Relaxed surfaces of W5Ir3Nb8 (Pmmm)

Miller indices refer to the conventional cell with roughly a = 5.1 Å, b = 5.1 Å, c = 10.2 Å. A slab's termination, or an adsorbate's site, needn't be the most stable one. Unless it was free, the lattice is the bulk crystal's, which may come from another functional.

A (001) slab with Ir3 beyond the crystal's formula (Ir6Nb8W5), relaxed in r2SCAN:
19
Lattice="5.085 0 0 0 5.1119 0 0 0 25.0301" pbc="T T F"
Nb 2.542 1.467 7.479
Ir 0 0.277 7.627
Ir 2.542 4.001 7.786
Nb 0 2.666 8.544
Nb 1.272 0.006 10.023
Nb 3.813 0.006 10.023
Ir 2.542 2.494 10.014
W 0 2.589 11.247
W 0 0 12.515
W 2.542 1.281 12.52
W 2.542 3.831 12.51
W 0 2.523 13.783
Ir 2.542 2.618 15.016
Nb 1.272 5.106 15.007
Nb 3.813 5.106 15.007
Nb 0 2.446 16.486
Ir 2.542 1.11 17.244
Ir 0 4.834 17.403
Nb 2.542 3.645 17.551

A (001) slab with Ir5Nb6 beyond the crystal's formula (Ir8Nb14W5), relaxed in r2SCAN:
27
Lattice="5.085 0 0 0 5.1119 0 0 0 30.2426" pbc="T T F"
Nb 3.969 0 7.495
Ir 2.747 2.556 7.65
Ir 1.402 0 7.814
Nb 0.063 2.556 8.531
Ir 4.989 0 10.049
Nb 2.526 1.28 10.022
Nb 2.526 3.832 10.022
Nb 0.011 2.556 11.266
Nb 1.265 0 12.612
Nb 3.802 0 12.611
Ir 2.546 2.556 12.571
W 0.004 2.556 13.856
W 0 0 15.121
W 2.542 1.284 15.121
W 2.542 3.828 15.121
W 5.081 2.556 16.387
Nb 1.283 0 17.631
Nb 3.82 0 17.63
Ir 2.539 2.556 17.672
Nb 5.074 2.556 18.977
Ir 0.095 0 20.194
Nb 2.559 1.28 20.22
Nb 2.559 3.832 20.22
Nb 5.022 2.556 21.711
Ir 3.683 0 22.428
Ir 2.338 2.556 22.592
Nb 1.116 0 22.748

A (001) slab with Ir8Nb14 beyond the crystal's formula (Ir14Nb30W10), relaxed in r2SCAN:
54
Lattice="5.1119 0 0 0 10.1699 0 0 0 30.2426" pbc="T T F"
Nb 0 6.298 7.432
Nb 0 1.127 7.541
Nb 0 3.705 7.532
Ir 2.556 7.487 7.642
Ir 2.556 2.475 7.675
Ir 0 8.805 7.828
Nb 2.556 5.063 8.52
Nb 2.556 10.16 8.54
Ir 0 5.097 9.98
Nb 1.277 7.627 10.007
Nb 3.835 7.627 10.007
Ir 0 0.092 10.065
Nb 1.276 2.558 10.063
Nb 3.836 2.558 10.063
Nb 2.556 5.083 11.264
Nb 2.556 10.157 11.273
Nb 0 1.273 12.634
Ir 2.556 2.539 12.602
Nb 0 3.819 12.613
Nb 0 6.363 12.585
Ir 2.556 7.626 12.573
Nb 0 8.898 12.603
W 2.556 5.087 13.856
W 2.556 10.162 13.858
W 0 0 15.121
W 1.284 2.547 15.133
W 3.828 2.547 15.133
W 0 5.085 15.121
W 1.284 7.623 15.109
W 3.828 7.623 15.109
W 2.556 0.008 16.385
W 2.556 5.083 16.386
Nb 0 1.272 17.64
Nb 0 6.351 17.63
Ir 2.556 7.631 17.641
Nb 0 8.896 17.609
Ir 2.556 2.544 17.669
Nb 0 3.807 17.658
Nb 2.556 0.013 18.97
Nb 2.556 5.087 18.979
Nb 1.277 2.543 20.235
Nb 3.835 2.543 20.235
Nb 1.276 7.612 20.18
Nb 3.836 7.612 20.18
Ir 0 10.078 20.178
Ir 0 5.073 20.262
Nb 2.556 0.01 21.702
Nb 2.556 5.107 21.723
Ir 0 1.365 22.415
Ir 2.556 2.683 22.601
Ir 2.556 7.695 22.567
Nb 0 6.465 22.71
Nb 0 9.043 22.702
Nb 0 3.872 22.811

A (001) slab with Ir11Nb6W5 beyond the crystal's formula (Ir14Nb14W10), relaxed in r2SCAN:
38
Lattice="7.2103 0 0 0.0381 7.2102 0 0 0 25.0301" pbc="T T F"
Nb 6.409 2.789 7.483
Ir 0.11 0.075 7.624
Ir 3.7 3.715 7.624
Ir 0.939 4.52 7.771
Ir 2.753 6.324 7.811
Ir 4.636 1.025 7.885
Nb 1.974 1.715 8.468
Nb 5.35 5.57 8.468
Nb 6.329 0.907 10.023
Nb 4.527 2.719 10.023
Ir 7.174 3.55 10.004
Nb 2.717 4.491 9.984
Nb 0.919 6.298 9.984
Ir 3.619 0.014 10.13
W 1.791 1.833 11.234
W 5.466 5.386 11.234
W 0 0 12.515
W 4.511 0.901 12.54
W 3.624 3.605 12.515
W 0.928 4.51 12.48
W 2.738 6.309 12.49
W 6.32 2.701 12.55
W 1.782 1.824 13.796
W 5.458 5.377 13.796
Ir 3.63 7.197 14.9
Nb 6.329 0.912 15.047
Nb 4.532 2.719 15.047
Ir 0.075 3.66 15.026
Nb 2.722 4.491 15.008
Nb 0.919 6.303 15.008
Nb 1.898 1.64 16.562
Nb 5.274 5.495 16.562
Ir 2.612 6.185 17.145
Ir 4.496 0.886 17.219
Ir 6.309 2.69 17.259
Ir 3.549 3.496 17.407
Ir 7.138 7.135 17.407
Nb 0.839 4.421 17.547

A (001) slab with Ir12Nb10 beyond the crystal's formula (Ir18Nb26W10), relaxed in r2SCAN:
54
Lattice="7.2103 0 0 0.0381 7.2102 0 0 0 30.2426" pbc="T T F"
Nb 6.375 0.839 7.476
Ir 0.093 3.579 7.644
Ir 3.669 7.136 7.644
Ir 0.926 6.317 7.792
Ir 4.628 2.596 7.934
Ir 2.724 4.51 7.863
Nb 1.94 1.901 8.438
Nb 5.337 5.281 8.438
Ir 7.141 0.069 10.04
Nb 4.508 0.887 10.019
Nb 6.337 2.706 10.019
Nb 0.906 4.523 9.987
Nb 2.72 6.328 9.987
Ir 3.631 3.598 10.194
Nb 1.801 1.796 11.241
Nb 5.442 5.418 11.241
Nb 6.31 0.905 12.626
Nb 4.526 2.698 12.635
Ir 0.02 3.605 12.576
Nb 2.722 4.512 12.613
Nb 0.933 6.311 12.593
Ir 3.643 7.209 12.576
W 1.81 1.8 13.855
W 5.439 5.409 13.855
W 0 0 15.121
W 4.508 0.892 15.13
W 6.332 2.707 15.13
W 3.624 3.605 15.121
W 0.916 4.503 15.113
W 2.741 6.318 15.113
W 1.809 1.801 16.388
W 5.438 5.411 16.388
Nb 6.316 0.899 17.65
Nb 4.527 2.698 17.629
Nb 2.722 4.512 17.607
Nb 0.939 6.305 17.617
Ir 3.605 0.001 17.667
Ir 7.228 3.605 17.667
Nb 1.806 1.792 19.002
Nb 5.447 5.414 19.002
Ir 3.617 3.612 20.048
Nb 0.911 4.504 20.224
Nb 2.74 6.323 20.224
Ir 0.107 7.141 20.203
Nb 4.528 0.882 20.256
Nb 6.342 2.687 20.256
Nb 1.911 1.93 21.805
Nb 5.309 5.309 21.805
Ir 2.62 4.615 22.308
Ir 4.524 2.7 22.38
Ir 6.322 0.893 22.451
Ir 3.579 0.074 22.599
Ir 7.155 3.632 22.599
Nb 0.873 6.371 22.767

A (001) slab with Ir2Nb6W5 beyond the crystal's formula (Ir5Nb14W10), relaxed in r2SCAN:
29
Lattice="5.085 0 0 0 5.1119 0 0 0 32.6852" pbc="T T F"
Nb 0 2.556 7.513
Nb 1.259 0 8.724
Nb 3.826 0 8.724
Ir 2.542 2.556 8.696
W 0 2.556 9.963
W 0 0 11.234
W 2.542 1.275 11.202
W 2.542 3.837 11.202
W 0 2.556 12.487
Nb 1.27 0 13.734
Nb 3.815 0 13.734
Ir 2.542 2.556 13.752
Nb 0 2.556 15.056
Ir 0 0 16.343
Nb 2.542 1.285 16.343
Nb 2.542 3.827 16.343
Nb 0 2.556 17.63
Ir 2.542 2.556 18.933
Nb 1.27 0 18.951
Nb 3.815 0 18.951
W 0 2.556 20.198
W 0 0 21.451
W 2.542 1.275 21.483
W 2.542 3.837 21.483
W 0 2.556 22.722
Nb 1.259 0 23.961
Nb 3.826 0 23.961
Ir 2.542 2.556 23.989
Nb 0 2.556 25.172

A (001) slab with Ir3Nb10 beyond the crystal's formula (Ir6Nb18W5), relaxed in r2SCAN:
29
Lattice="5.085 0 0 0 5.1119 0 0 0 32.7669" pbc="T T F"
Nb 0 2.556 7.505
Ir 2.542 2.556 8.645
Nb 1.256 0 8.716
Nb 3.829 0 8.716
Nb 0 2.556 9.953
Nb 2.542 1.277 11.247
Nb 2.542 3.834 11.247
Ir 0 0 11.278
Nb 0 2.556 12.544
Ir 2.542 2.556 13.839
Nb 1.27 0 13.857
Nb 3.815 0 13.857
W 0 2.556 15.141
W 0 0 16.383
W 2.542 1.281 16.383
W 2.542 3.831 16.383
W 0 2.556 17.626
Nb 1.27 0 18.91
Nb 3.815 0 18.91
Ir 2.542 2.556 18.928
Nb 0 2.556 20.223
Ir 0 0 21.489
Nb 2.542 1.277 21.52
Nb 2.542 3.834 21.52
Nb 0 2.556 22.814
Nb 1.256 0 24.051
Nb 3.829 0 24.051
Ir 2.542 2.556 24.122
Nb 0 2.556 25.262
